Relaxed crystal structures

AlSi3C3N (P3m1), relaxed in PBE0:
{"group": "P3m1", "cell": {"a": 3.078, "c": 10.059}, "sites": [["Si", "1b", "1/3", "2/3", 0], ["N", "1b", "1/3", "2/3", 0.1771], ["Al", "1c", "2/3", "1/3", 0.2461], ["C", "1c", "2/3", "1/3", 0.4424], ["Si", "1b", "1/3", "2/3", 0.5012], ["C", "1b", "1/3", "2/3", 0.6919], ["Si", "1c", "2/3", "1/3", 0.7509], ["C", "1c", "2/3", "1/3", 0.9416]]}

Be2SiC2 (P63mc), relaxed in r2SCAN:
{"group": "P6_3mc", "cell": {"a": 3.054, "c": 10.479}, "sites": [["C", "2a", 0, 0, 0], ["Si", "2b", "1/3", "2/3", 0.0819], ["C", "2b", "1/3", "2/3", 0.2489], ["Be", "2a", 0, 0, 0.269], ["Be", "2b", "1/3", "2/3", 0.4069]]}

AlSi4C4N (Cmc21), relaxed in r2SCAN:
{"group": "Cmc2_1", "cell": {"a": 3.079, "b": 80.05, "c": 5.041}, "sites": [["Al", "4a", 0, 0.2217, 0.0207], ["Al", "4a", 0, 0.2892, 0.0125], ["Al", "4a", 0, 0.7554, 0.019], ["N", "4a", 0, 0.2225, 0.3973], ["N", "4a", 0, 0.2899, 0.3969], ["N", "4a", 0, 0.756, 0.3978], ["Si", "4a", 0, 0.0222, -0.0001], ["Si", "4a", 0, 0.0887, -0.0001], ["Si", "4a", 0, 0.1553, 0.0002], ["Si", "4a", 0, 0.3559, -0.0008], ["Si", "4a", 0, 0.4224, -0.0002], ["Si", "4a", 0, 0.4889, -0.0001], ["Si", "4a", 0, 0.5555, -0.0001], ["Si", "4a", 0, 0.622, 0], ["Si", "4a", 0, 0.6884, 0.0048], ["Si", "4a", 0, 0.8227, -0.0033], ["Si", "4a", 0, 0.8892, -0.0003], ["Si", "4a", 0, 0.9557, -0.0001], ["C", "4a", 0, 0.0222, 0.3759], ["C", "4a", 0, 0.0887, 0.3759], ["C", "4a", 0, 0.155, 0.3759], ["C", "4a", 0, 0.3557, 0.3755], ["C", "4a", 0, 0.4224, 0.3759], ["C", "4a", 0, 0.4889, 0.3759], ["C", "4a", 0, 0.5554, 0.3759], ["C", "4a", 0, 0.6219, 0.3759], ["C", "4a", 0, 0.6879, 0.3736], ["C", "4a", 0, 0.8222, 0.3742], ["C", "4a", 0, 0.8891, 0.3758], ["C", "4a", 0, 0.9556, 0.3759]]}
